Relaxed structures: Mg3HgTe4

In Mg3HgTe4, one Te atom in 16 was replaced by Sb, I or Bi. All runs used one cell of 32 atoms, in which the atoms and the lattice relaxed.

Sb substituting for Te in Mg3HgTe4 (P-43m), 1 in 16, relaxed in r2SCAN (our DFT code):
{"group": "R3m", "cell": {"a": 18.353, "c": 11.264}, "sites": [["Hg", "3a", 0, 0, 0.0276], ["Hg", "9b", 0.001, 0.5005, 0.0008], ["Mg", "9b", 0.083, 0.166, 0.666], ["Mg", "9b", 0.1698, 0.0849, 0.3332], ["Mg", "18c", 0.0006, 0.2488, 0.9972], ["Sb", "3a", 0, 0, 0.2671], ["Te", "9b", 0.0003, 0.5002, 0.2534], ["Te", "9b", 0.0832, 0.1664, 0.9136], ["Te", "9b", 0.1652, 0.0826, 0.5816], ["Te", "18c", 0.0835, 0.4147, 0.9127]]}

Sb substituting for Te in Mg3HgTe4 (P-43m), 1 in 16, relaxed in PBEsol (our DFT code):
{"group": "R3m", "cell": {"a": 18.253, "c": 11.193}, "sites": [["Hg", "3a", 0, 0, 0.0262], ["Hg", "9b", 0.0006, 0.5003, 0.0012], ["Mg", "9b", 0.0829, 0.1659, 0.6658], ["Mg", "9b", 0.1697, 0.0849, 0.3325], ["Mg", "18c", 0.0008, 0.2489, 0.9972], ["Sb", "3a", 0, 0, 0.2668], ["Te", "9b", 0.0003, 0.5001, 0.2529], ["Te", "9b", 0.0825, 0.1651, 0.9142], ["Te", "9b", 0.1659, 0.083, 0.5817], ["Te", "18c", 0.0829, 0.4151, 0.9131]]}

I substituting for Te in Mg3HgTe4 (P-43m), 1 in 16, relaxed in r2SCAN (our DFT code):
{"group": "R3m", "cell": {"a": 18.471, "c": 11.292}, "sites": [["Hg", "3a", 0, 0, 0.9461], ["Hg", "9b", 0.167, 0.3341, 0.3319], ["I", "3a", 0, 0, 0.2579], ["Mg", "9b", 0.085, 0.1699, 0.6672], ["Mg", "9b", 0.1745, 0.0873, 0.3415], ["Mg", "18c", 0.0827, 0.4147, 0.6684], ["Te", "9b", 0.0886, 0.1772, 0.9149], ["Te", "9b", 0.1612, 0.0806, 0.5858], ["Te", "9b", 0.1672, 0.3345, 0.587], ["Te", "18c", 0.0852, 0.4153, 0.9167]]}

I substituting for Te in Mg3HgTe4 (P-43m), 1 in 16, relaxed in PBEsol (our DFT code):
{"group": "R3m", "cell": {"a": 18.355, "c": 11.231}, "sites": [["Hg", "3a", 0, 0, 0.9498], ["Hg", "9b", 0.1672, 0.3344, 0.3307], ["I", "3a", 0, 0, 0.2544], ["Mg", "9b", 0.0851, 0.1701, 0.6679], ["Mg", "9b", 0.1739, 0.087, 0.3415], ["Mg", "18c", 0.0828, 0.4144, 0.6686], ["Te", "9b", 0.088, 0.176, 0.9161], ["Te", "9b", 0.1615, 0.0808, 0.5864], ["Te", "9b", 0.1672, 0.3343, 0.5846], ["Te", "18c", 0.0848, 0.4157, 0.917]]}

I substituting for Te in Mg3HgTe4 (P-43m), 1 in 16, relaxed in HSE06 (VASP):
{"group": "R3m", "cell": {"a": 18.457, "c": 11.27}, "sites": [["Hg", "3a", 0, 0, 0.9443], ["Hg", "9b", 0.1672, 0.3343, 0.3336], ["I", "3a", 0, 0, 0.2605], ["Mg", "9b", 0.085, 0.1701, 0.6674], ["Mg", "9b", 0.175, 0.0875, 0.3412], ["Mg", "18c", 0.082, 0.4147, 0.6678], ["Te", "9b", 0.0894, 0.1788, 0.9144], ["Te", "9b", 0.162, 0.081, 0.5861], ["Te", "9b", 0.1674, 0.3348, 0.587], ["Te", "18c", 0.0846, 0.4162, 0.9165]]}

Bi substituting for Te in Mg3HgTe4 (P-43m), 1 in 16, relaxed in r2SCAN (our DFT code):
{"group": "R3m", "cell": {"a": 18.396, "c": 11.262}, "sites": [["Bi", "3a", 0, 0, 0.2746], ["Hg", "3a", 0, 0, 0.0276], ["Hg", "9b", 0.0007, 0.5004, 0.0021], ["Mg", "9b", 0.083, 0.166, 0.6656], ["Mg", "9b", 0.175, 0.0875, 0.3338], ["Mg", "18c", 0.0007, 0.2487, 0.996], ["Te", "9b", 0.0004, 0.5002, 0.2541], ["Te", "9b", 0.0833, 0.1666, 0.9131], ["Te", "9b", 0.1654, 0.0827, 0.5817], ["Te", "18c", 0.0823, 0.4143, 0.9118]]}

Bi substituting for Te in Mg3HgTe4 (P-43m), 1 in 16, relaxed in PBEsol (our DFT code):
{"group": "R3m", "cell": {"a": 18.295, "c": 11.191}, "sites": [["Bi", "3a", 0, 0, 0.2753], ["Hg", "3a", 0, 0, 0.0272], ["Hg", "9b", 0.0002, 0.5001, 0.0028], ["Mg", "9b", 0.0829, 0.1657, 0.6653], ["Mg", "9b", 0.1754, 0.0877, 0.333], ["Mg", "18c", 0.001, 0.2487, 0.9958], ["Te", "9b", 0.0004, 0.5002, 0.2539], ["Te", "9b", 0.0825, 0.1651, 0.9136], ["Te", "9b", 0.1661, 0.083, 0.5816], ["Te", "18c", 0.0816, 0.4148, 0.912]]}
